Relaxed structures from a DFT study of Mo substituting for Sc at the Σ5 (310)[001] symmetric tilt grain boundary in L12 Al3Sc

They can include metastable forms and reference structures, such as a clean host or a free molecule. Learned potentials proposed many of the starting structures, and made any amorphous part.

A periodic cell (Al132MoSc43), relaxed in r2SCAN with the first 24 atoms held:
176
Lattice="8.1732 0 0 4.0866 12.923 0 0 0 29.1493" pbc="T T T"
Al 3.065 8.679 0.652
Al 7.152 8.679 0.652
Al 3.065 2.18 0.864
Al 7.152 2.18 0.864
Al 1.022 0.281 1.239
Al 5.108 0.281 1.239
Al 5.108 6.674 1.205
Al 9.195 6.674 1.205
Al 3.065 4.714 1.862
Al 7.152 4.714 1.862
Sc 7.152 11.267 1.947
Sc 11.238 11.267 1.947
Al 3.065 8.885 27.265
Al 7.152 8.885 27.265
Al 3.065 2.257 27.366
Al 7.152 2.257 27.366
Sc 5.108 10.694 28.375
Sc 9.195 10.694 28.375
Al 7.152 12.734 28.604
Al 11.238 12.734 28.604
Sc 5.108 3.984 28.725
Sc 9.195 3.984 28.725
Al 3.065 6.12 28.768
Al 7.152 6.12 28.768
Al 5.108 9.313 2.433
Al 9.194 9.313 2.434
Al 1.022 2.922 2.504
Al 5.109 2.922 2.504
Sc 3.065 7.362 3.219
Sc 7.151 7.36 3.219
Al 3.065 0.923 3.255
Al 7.151 0.924 3.257
Al 5.107 5.434 3.852
Al 9.195 5.434 3.853
Al 5.107 11.911 3.851
Al 9.194 11.91 3.851
Sc 3.065 3.523 4.536
Sc 7.151 3.523 4.54
Al 7.151 9.951 4.492
Al 11.236 9.953 4.493
Al 1.022 1.568 5.153
Al 5.106 1.568 5.152
Al 5.107 8.019 5.152
Al 9.194 8.019 5.153
Al 3.063 6.089 5.816
Al 7.15 6.089 5.819
Sc 7.149 12.545 5.785
Sc 11.236 12.549 5.789
Al 5.107 10.603 6.44
Al 9.193 10.603 6.44
Al 5.106 4.158 6.47
Al 9.194 4.158 6.471
Al 3.062 2.206 7.101
Al 7.149 2.209 7.11
Sc 3.063 8.666 7.116
Sc 7.149 8.66 7.117
Al 1.02 0.275 7.728
Al 5.104 0.275 7.727
Al 5.103 6.73 7.755
Al 9.196 6.73 7.754
Sc 3.061 4.793 8.419
Sc 7.148 4.799 8.427
Al 7.148 11.255 8.371
Al 11.235 11.255 8.376
Al 1.011 2.858 9.052
Al 5.11 2.857 9.053
Al 5.106 9.298 9.058
Al 9.192 9.298 9.058
Sc 3.061 0.909 9.676
Sc 7.147 0.899 9.682
Al 3.061 7.372 9.751
Al 7.148 7.368 9.769
Al 5.096 11.906 10.304
Al 9.2 11.905 10.304
Al 5.102 5.467 10.376
Al 9.192 5.469 10.374
Sc 7.148 9.981 10.924
Sc 11.235 9.975 10.931
Al 7.147 3.447 11.018
Al 3.062 3.468 10.956
Al 1.011 1.52 11.626
Al 5.108 1.522 11.627
Al 5.109 8.073 11.783
Al 9.188 8.073 11.783
Al 7.147 12.52 12.282
Sc 3.062 6.036 12.368
Sc 7.148 5.988 12.401
Al 11.234 12.505 12.367
Al 5.053 3.995 12.685
Al 9.241 3.997 12.68
Al 5.116 10.713 12.803
Al 9.18 10.715 12.804
Mo 3.055 2.163 13.302
Sc 7.148 2.263 13.796
Al 1.111 0.289 14.025
Al 5.009 0.293 14.024
Al 5.1 6.803 14.209
Al 9.201 6.8 14.21
Sc 3.063 8.999 14.165
Sc 7.15 8.954 14.159
Al 5.005 4.217 15.201
Al 9.321 4.21 15.195
Al 5.112 10.798 15.439
Al 9.186 10.799 15.44
Al 3.067 6.287 15.803
Al 7.152 6.252 15.782
Al 11.237 12.72 15.756
Al 7.151 12.61 15.856
Al 5.116 8.225 16.441
Al 9.19 8.226 16.44
Sc 1.067 1.663 16.511
Sc 5.065 1.665 16.511
Al 7.155 3.596 16.929
Al 3.068 3.622 17.11
Al 7.151 10.002 17.087
Al 11.238 10.014 17.071
Sc 5.115 5.553 17.775
Sc 9.192 5.553 17.773
Al 5.096 12.003 17.838
Al 9.208 12.004 17.837
Al 3.067 1.016 18.428
Al 7.153 1.018 18.397
Al 3.066 7.493 18.425
Al 7.153 7.491 18.417
Al 1.001 2.972 19.067
Al 5.133 2.972 19.068
Sc 5.104 9.401 19.117
Sc 9.2 9.401 19.117
Al 3.066 4.905 19.722
Al 7.153 4.903 19.717
Al 7.152 11.352 19.722
Al 11.239 11.36 19.722
Sc 1.023 0.377 20.357
Sc 5.111 0.377 20.357
Al 5.105 6.834 20.383
Al 9.202 6.833 20.383
Al 3.066 2.327 21.006
Al 7.152 2.325 21.008
Al 3.066 8.767 21.045
Al 7.153 8.769 21.044
Sc 5.111 4.265 21.686
Sc 9.195 4.265 21.687
Al 5.112 10.715 21.685
Al 9.194 10.715 21.685
Al 3.066 6.198 22.322
Al 7.153 6.199 22.317
Al 7.153 12.652 22.305
Al 11.24 12.653 22.302
Al 1.025 1.677 22.944
Al 5.107 1.677 22.944
Sc 5.11 8.133 22.994
Sc 9.196 8.133 22.993
Al 3.067 3.626 23.618
Al 7.153 3.627 23.62
Al 7.153 10.075 23.641
Al 11.24 10.073 23.641
Sc 5.109 12.028 24.248
Sc 9.197 12.028 24.247
Al 5.11 5.562 24.319
Al 9.195 5.562 24.319
Al 3.066 1.023 24.876
Al 7.153 1.024 24.876
Al 3.067 7.455 24.939
Al 7.154 7.457 24.939
Sc 1.022 2.963 25.486
Sc 5.109 2.963 25.487
Al 5.109 9.483 25.589
Al 9.195 9.483 25.589
Al 7.151 11.401 26.225
Al 11.238 11.401 26.225
Al 3.066 4.86 26.341
Al 7.152 4.858 26.342
Al 1.022 0.444 26.896
Al 5.108 0.444 26.895
Sc 5.108 6.899 26.943
Sc 9.195 6.899 26.942

A slab (Al132MoSc43), relaxed in r2SCAN with the first 24 atoms held:
176
Lattice="8.1732 0 0 4.0866 12.923 0 0 0 42.1" pbc="T T F"
Al 3.065 2.261 19.645
Al 7.152 2.261 19.645
Al 3.065 8.894 19.55
Al 7.152 8.894 19.55
Sc 5.108 10.706 20.662
Sc 9.195 10.706 20.662
Al 7.152 12.741 20.888
Al 11.238 12.741 20.888
Sc 5.108 3.992 20.997
Sc 9.195 3.992 20.997
Al 3.065 6.126 21.046
Al 7.152 6.126 21.046
Al 3.065 8.679 22.084
Al 7.152 8.679 22.084
Al 3.065 2.187 22.296
Al 7.152 2.187 22.296
Al 5.108 6.667 22.637
Al 9.195 6.667 22.637
Al 1.022 0.276 22.675
Al 5.108 0.276 22.675
Al 3.065 4.716 23.289
Al 7.152 4.716 23.289
Sc 7.152 11.261 23.374
Sc 11.238 11.261 23.374
Al 5.108 6.747 6.495
Al 9.195 6.748 6.495
Sc 3.064 8.95 6.646
Sc 7.151 8.95 6.646
Al 5.104 4.298 7.476
Al 9.191 4.299 7.476
Al 5.11 10.804 7.561
Al 9.197 10.805 7.561
Al 7.152 12.476 8.047
Al 11.239 12.476 8.047
Al 3.066 6.314 8.169
Al 7.153 6.315 8.169
Sc 1.024 1.637 8.607
Sc 5.111 1.636 8.607
Al 5.105 8.255 8.774
Al 9.192 8.255 8.774
Al 3.063 3.638 9.277
Al 7.15 3.638 9.277
Al 7.153 10.035 9.412
Al 11.239 10.035 9.412
Al 5.109 11.98 10.046
Al 9.195 11.979 10.046
Sc 5.109 5.61 10.134
Sc 9.195 5.61 10.134
Al 3.065 1.011 10.6
Al 7.152 1.011 10.6
Al 3.066 7.518 10.751
Al 7.153 7.518 10.751
Al 1.024 2.967 11.285
Al 5.111 2.967 11.285
Sc 5.109 9.419 11.467
Sc 9.196 9.419 11.467
Al 3.066 4.884 12.008
Al 7.152 4.884 12.008
Al 7.153 11.373 11.991
Al 11.239 11.373 11.991
Sc 1.023 0.381 12.595
Sc 5.109 0.381 12.595
Al 5.11 6.837 12.707
Al 9.196 6.837 12.707
Al 3.066 2.323 13.254
Al 7.153 2.323 13.254
Al 3.065 8.786 13.363
Al 7.151 8.786 13.363
Sc 5.109 4.252 13.965
Sc 9.196 4.252 13.965
Al 5.11 10.738 13.974
Al 9.197 10.738 13.974
Al 3.066 6.195 14.622
Al 7.153 6.195 14.622
Al 7.153 12.669 14.57
Al 11.239 12.669 14.57
Al 1.022 1.679 15.208
Al 5.109 1.679 15.208
Sc 5.109 8.145 15.291
Sc 9.196 8.144 15.291
Al 3.066 3.627 15.897
Al 7.152 3.627 15.897
Al 7.152 10.088 15.928
Al 11.239 10.088 15.928
Sc 5.109 12.04 16.529
Sc 9.196 12.04 16.529
Al 5.109 5.564 16.607
Al 9.195 5.564 16.607
Al 3.065 1.03 17.149
Al 7.152 1.03 17.149
Al 3.065 7.459 17.227
Al 7.152 7.458 17.227
Sc 1.022 2.964 17.763
Sc 5.109 2.964 17.763
Al 5.109 9.494 17.877
Al 9.196 9.494 17.877
Al 7.153 11.413 18.508
Al 11.239 11.412 18.507
Al 3.066 4.864 18.621
Al 7.153 4.864 18.621
Al 1.022 0.451 19.176
Al 5.108 0.452 19.175
Sc 5.109 6.908 19.226
Sc 9.195 6.909 19.226
Al 1.021 2.925 23.93
Al 5.108 2.926 23.93
Al 5.109 9.307 23.864
Al 9.196 9.307 23.864
Sc 3.065 7.351 24.644
Sc 7.152 7.354 24.648
Al 3.065 0.921 24.683
Al 7.151 0.921 24.683
Al 5.107 5.43 25.291
Al 9.196 5.43 25.291
Al 5.107 11.908 25.277
Al 9.198 11.907 25.278
Al 7.152 9.943 25.92
Al 11.24 9.946 25.914
Sc 3.065 3.519 25.962
Sc 7.151 3.523 25.963
Al 1.02 1.569 26.584
Al 5.109 1.569 26.584
Al 5.107 8.012 26.576
Al 9.197 8.011 26.576
Al 3.065 6.083 27.25
Sc 7.152 12.543 27.214
Sc 11.239 12.546 27.214
Al 7.151 6.084 27.254
Al 5.105 4.152 27.911
Al 9.197 4.153 27.911
Al 5.11 10.601 27.866
Al 9.194 10.601 27.866
Al 3.064 2.212 28.547
Al 7.151 2.216 28.541
Sc 3.066 8.654 28.519
Sc 7.152 8.657 28.537
Al 1.026 0.275 29.155
Al 5.106 0.275 29.156
Al 5.109 6.733 29.196
Al 9.194 6.733 29.196
Al 7.152 11.245 29.797
Al 11.237 11.247 29.786
Sc 3.066 4.808 29.881
Sc 7.151 4.802 29.879
Al 1.023 2.851 30.495
Al 5.107 2.851 30.497
Al 5.084 9.313 30.465
Al 9.219 9.314 30.465
Sc 3.064 0.89 31.111
Sc 7.152 0.902 31.088
Al 3.066 7.441 31.206
Al 7.15 7.383 31.173
Al 5.095 11.883 31.711
Al 9.21 11.883 31.71
Al 5.104 5.439 31.843
Al 9.2 5.437 31.845
Mo 11.24 10.071 32.171
Sc 7.151 9.941 32.351
Al 3.065 3.461 32.478
Al 7.152 3.47 32.476
Al 1.022 1.487 33.093
Al 5.109 1.486 33.094
Al 5.023 8.106 33.081
Al 9.277 8.106 33.081
Al 11.239 12.424 33.737
Sc 3.065 6.047 33.799
Sc 7.15 6.127 33.764
Al 7.151 12.395 33.816
Al 9.314 10.618 34.147
Al 4.99 10.618 34.15
Al 5.109 4.067 34.305
Al 9.194 4.067 34.306
Sc 7.151 2.126 35.043
Sc 3.066 2.083 35.06
Al 0.985 0.082 35.523
Al 5.144 0.082 35.522

A slab (Al132MoSc43), relaxed in r2SCAN with the first 24 atoms held:
176
Lattice="8.1732 0 0 4.0866 12.923 0 0 0 42.1" pbc="T T F"
Al 3.065 2.261 19.645
Al 7.152 2.261 19.645
Al 3.065 8.894 19.55
Al 7.152 8.894 19.55
Sc 5.108 10.706 20.662
Sc 9.195 10.706 20.662
Al 7.152 12.741 20.888
Al 11.238 12.741 20.888
Sc 5.108 3.992 20.997
Sc 9.195 3.992 20.997
Al 3.065 6.126 21.046
Al 7.152 6.126 21.046
Al 3.065 8.679 22.084
Al 7.152 8.679 22.084
Al 3.065 2.187 22.296
Al 7.152 2.187 22.296
Al 5.108 6.667 22.637
Al 9.195 6.667 22.637
Al 1.022 0.276 22.675
Al 5.108 0.276 22.675
Al 3.065 4.716 23.289
Al 7.152 4.716 23.289
Sc 7.152 11.261 23.374
Sc 11.238 11.261 23.374
Al 5.106 6.713 6.477
Al 9.196 6.569 6.565
Sc 7.228 8.872 6.65
Sc 2.992 8.875 6.652
Al 9.196 4.02 7.507
Al 5.103 4.253 7.465
Al 9.2 11.045 7.489
Al 5.112 10.634 7.624
Al 6.939 12.677 8.053
Al 11.46 12.679 8.056
Al 3.093 6.231 8.164
Al 7.125 6.233 8.165
Sc 5.113 1.603 8.596
Al 5.109 8.197 8.776
Al 9.195 8.24 8.758
Mo 1.02 1.783 9.08
Al 3.062 3.574 9.314
Al 7.152 3.578 9.313
Al 7.175 10.083 9.367
Al 11.22 10.083 9.366
Al 5.112 12.048 10.031
Al 9.197 12.011 10.034
Sc 5.108 5.582 10.144
Sc 9.196 5.573 10.123
Al 3.05 1.024 10.63
Al 7.167 1.026 10.634
Al 3.064 7.52 10.727
Al 7.156 7.521 10.727
Al 5.11 2.958 11.299
Al 1.022 2.974 11.377
Sc 5.111 9.438 11.43
Sc 9.197 9.431 11.437
Al 3.07 4.895 12.022
Al 7.149 4.897 12.023
Al 7.153 11.382 11.973
Al 11.241 11.381 11.973
Sc 1.023 0.38 12.631
Sc 5.109 0.385 12.595
Al 5.11 6.847 12.693
Al 9.197 6.845 12.695
Al 3.075 2.325 13.281
Al 7.144 2.325 13.283
Al 3.068 8.79 13.343
Al 7.151 8.788 13.343
Sc 5.108 4.264 13.975
Sc 9.197 4.254 13.967
Al 5.111 10.735 13.965
Al 9.198 10.737 13.964
Al 3.065 6.204 14.617
Al 7.155 6.204 14.617
Al 7.154 12.666 14.58
Al 11.239 12.665 14.58
Al 1.023 1.677 15.226
Al 5.109 1.677 15.212
Sc 5.11 8.146 15.283
Sc 9.197 8.149 15.284
Al 3.065 3.631 15.902
Al 7.154 3.631 15.901
Al 7.152 10.088 15.921
Al 11.24 10.089 15.921
Sc 5.109 12.036 16.532
Sc 9.196 12.038 16.529
Al 5.109 5.569 16.607
Al 9.196 5.568 16.606
Al 3.064 1.029 17.153
Al 7.153 1.029 17.153
Al 3.065 7.462 17.225
Al 7.152 7.462 17.224
Sc 1.022 2.967 17.768
Sc 5.109 2.966 17.762
Al 5.109 9.493 17.875
Al 9.196 9.493 17.874
Al 7.153 11.411 18.507
Al 11.24 11.412 18.507
Al 3.066 4.867 18.622
Al 7.152 4.867 18.621
Al 1.022 0.452 19.178
Al 5.109 0.452 19.176
Sc 5.109 6.909 19.224
Sc 9.195 6.911 19.226
Al 1.021 2.923 23.929
Al 5.107 2.923 23.929
Al 5.109 9.308 23.863
Al 9.196 9.308 23.864
Sc 3.065 7.354 24.644
Sc 7.151 7.353 24.644
Al 3.064 0.916 24.686
Al 7.151 0.916 24.686
Al 5.108 5.429 25.287
Al 9.194 5.43 25.287
Al 5.109 11.904 25.281
Al 9.196 11.904 25.281
Al 7.152 9.945 25.919
Al 11.239 9.945 25.919
Sc 3.063 3.516 25.958
Sc 7.15 3.516 25.958
Al 1.021 1.565 26.587
Al 5.107 1.565 26.586
Al 5.109 8.012 26.575
Al 9.195 8.012 26.575
Al 3.064 6.079 27.248
Al 7.15 6.079 27.248
Sc 7.152 12.541 27.221
Sc 11.239 12.541 27.221
Al 5.107 4.146 27.903
Al 9.194 4.146 27.903
Al 5.108 10.597 27.869
Al 9.195 10.597 27.869
Al 3.064 2.208 28.544
Al 7.15 2.208 28.544
Sc 3.065 8.655 28.533
Sc 7.152 8.655 28.532
Al 1.022 0.277 29.169
Al 5.109 0.277 29.169
Al 5.108 6.727 29.18
Al 9.194 6.727 29.18
Al 7.152 11.25 29.812
Al 11.239 11.25 29.812
Sc 3.064 4.791 29.866
Sc 7.151 4.791 29.866
Al 1.022 2.849 30.499
Al 5.109 2.85 30.499
Al 5.108 9.301 30.47
Al 9.195 9.301 30.47
Sc 3.065 0.907 31.114
Sc 7.152 0.907 31.114
Al 3.065 7.376 31.181
Al 7.151 7.376 31.181
Al 5.109 11.906 31.743
Al 9.195 11.906 31.743
Al 5.108 5.422 31.834
Al 9.195 5.422 31.834
Sc 7.152 9.973 32.369
Sc 11.239 9.973 32.369
Al 3.064 3.471 32.478
Al 7.151 3.471 32.478
Al 1.022 1.52 33.117
Al 5.108 1.52 33.117
Al 5.107 8.034 33.09
Al 9.194 8.034 33.09
Sc 3.064 6.075 33.779
Sc 7.151 6.075 33.779
Al 7.152 12.476 33.857
Al 11.238 12.476 33.857
Al 5.108 4.102 34.297
Al 9.195 4.102 34.297
Al 5.11 10.725 34.255
Al 9.197 10.725 34.255
Sc 3.064 2.188 35.085
Sc 7.151 2.188 35.085
Al 1.02 0.212 35.593
Al 5.106 0.212 35.593

A slab (Al132MoSc43), relaxed in r2SCAN with the first 24 atoms held:
176
Lattice="8.1732 0 0 4.0866 12.923 0 0 0 42.1" pbc="T T F"
Al 3.065 2.261 19.645
Al 7.152 2.261 19.645
Al 3.065 8.894 19.55
Al 7.152 8.894 19.55
Sc 5.108 10.706 20.662
Sc 9.195 10.706 20.662
Al 7.152 12.741 20.888
Al 11.238 12.741 20.888
Sc 5.108 3.992 20.997
Sc 9.195 3.992 20.997
Al 3.065 6.126 21.046
Al 7.152 6.126 21.046
Al 3.065 8.679 22.084
Al 7.152 8.679 22.084
Al 3.065 2.187 22.296
Al 7.152 2.187 22.296
Al 5.108 6.667 22.637
Al 9.195 6.667 22.637
Al 1.022 0.276 22.675
Al 5.108 0.276 22.675
Al 3.065 4.716 23.289
Al 7.152 4.716 23.289
Sc 7.152 11.261 23.374
Sc 11.238 11.261 23.374
Al 5.108 6.749 6.496
Al 9.195 6.749 6.496
Sc 3.064 8.951 6.648
Sc 7.151 8.951 6.648
Al 5.105 4.3 7.477
Al 9.191 4.3 7.477
Al 5.11 10.806 7.561
Al 9.197 10.806 7.561
Al 7.153 12.477 8.049
Al 11.239 12.477 8.049
Al 3.066 6.316 8.17
Al 7.153 6.316 8.17
Sc 1.024 1.637 8.607
Sc 5.111 1.637 8.607
Al 5.105 8.256 8.776
Al 9.192 8.256 8.776
Al 3.063 3.639 9.278
Al 7.15 3.639 9.278
Al 7.153 10.036 9.413
Al 11.239 10.036 9.413
Al 5.109 11.981 10.047
Al 9.196 11.98 10.047
Sc 5.109 5.611 10.135
Sc 9.195 5.611 10.135
Al 3.065 1.012 10.6
Al 7.152 1.012 10.6
Al 3.066 7.519 10.753
Al 7.153 7.519 10.753
Al 1.024 2.968 11.285
Al 5.111 2.968 11.285
Sc 5.109 9.42 11.469
Sc 9.196 9.42 11.469
Al 3.066 4.885 12.009
Al 7.153 4.884 12.009
Al 7.153 11.374 11.992
Al 11.239 11.374 11.992
Sc 1.023 0.382 12.596
Sc 5.109 0.382 12.597
Al 5.11 6.838 12.707
Al 9.196 6.838 12.707
Al 3.066 2.324 13.255
Al 7.153 2.324 13.255
Al 3.065 8.786 13.364
Al 7.151 8.786 13.364
Sc 5.109 4.252 13.965
Sc 9.196 4.252 13.965
Al 5.11 10.738 13.975
Al 9.196 10.738 13.975
Al 3.066 6.196 14.622
Al 7.153 6.196 14.623
Al 7.153 12.67 14.571
Al 11.239 12.67 14.571
Al 1.022 1.68 15.209
Al 5.109 1.68 15.209
Sc 5.109 8.145 15.291
Sc 9.196 8.145 15.291
Al 3.066 3.627 15.897
Al 7.152 3.627 15.897
Al 7.152 10.089 15.929
Al 11.239 10.089 15.929
Sc 5.109 12.041 16.531
Sc 9.196 12.041 16.531
Al 5.109 5.564 16.607
Al 9.195 5.564 16.607
Al 3.065 1.031 17.149
Al 7.152 1.031 17.149
Al 3.065 7.459 17.228
Al 7.152 7.459 17.228
Sc 1.022 2.965 17.763
Sc 5.109 2.965 17.764
Al 5.109 9.494 17.878
Al 9.195 9.494 17.878
Al 7.153 11.413 18.508
Al 11.239 11.413 18.507
Al 3.066 4.864 18.621
Al 7.152 4.864 18.621
Al 1.022 0.453 19.177
Al 5.108 0.453 19.177
Sc 5.109 6.909 19.226
Sc 9.195 6.909 19.226
Al 1.02 2.922 23.929
Al 5.108 2.921 23.928
Al 5.109 9.308 23.864
Al 9.196 9.308 23.864
Sc 3.065 7.358 24.646
Sc 7.152 7.356 24.645
Al 3.064 0.914 24.683
Al 7.151 0.915 24.685
Al 5.108 5.434 25.283
Al 9.194 5.434 25.283
Al 5.108 11.902 25.281
Al 9.196 11.902 25.281
Al 7.152 9.944 25.922
Al 11.238 9.947 25.923
Sc 3.064 3.52 25.952
Sc 7.15 3.52 25.958
Al 1.02 1.562 26.574
Al 5.107 1.562 26.575
Al 5.109 8.017 26.582
Al 9.195 8.017 26.581
Al 3.065 6.09 27.248
Al 7.151 6.088 27.249
Sc 7.152 12.536 27.218
Sc 11.238 12.536 27.224
Al 5.108 4.156 27.891
Al 9.194 4.156 27.892
Al 5.11 10.594 27.874
Al 9.193 10.593 27.874
Al 3.064 2.211 28.518
Al 7.151 2.209 28.528
Sc 3.065 8.664 28.549
Sc 7.152 8.655 28.548
Al 1.022 0.272 29.154
Al 5.109 0.271 29.155
Al 5.107 6.734 29.195
Al 9.196 6.733 29.196
Sc 3.065 4.797 29.847
Al 7.152 11.245 29.818
Al 11.238 11.245 29.834
Sc 7.152 4.805 29.854
Al 1.012 2.862 30.455
Al 5.119 2.862 30.455
Al 5.106 9.292 30.502
Al 9.197 9.292 30.502
Sc 3.065 0.919 31.084
Sc 7.153 0.909 31.104
Al 3.065 7.383 31.202
Al 7.152 7.368 31.217
Al 5.103 11.898 31.747
Al 9.202 11.898 31.746
Al 5.107 5.418 31.837
Al 9.199 5.42 31.837
Al 3.064 3.504 32.373
Al 7.152 3.467 32.445
Sc 7.153 9.967 32.389
Sc 11.239 9.975 32.428
Al 1.007 1.535 33.003
Al 5.124 1.536 33.002
Al 5.117 8.018 33.135
Al 9.186 8.018 33.133
Al 7.152 12.483 33.722
Sc 7.152 5.979 33.811
Sc 3.066 6.067 33.787
Al 11.24 12.514 33.925
Al 5.004 4.012 34.348
Al 5.122 10.779 34.288
Al 9.185 10.78 34.288
Al 9.3 4.014 34.35
Mo 3.064 2.073 34.526
Sc 7.153 2.228 35.023
Al 1.208 0.381 35.496
Al 4.922 0.385 35.494
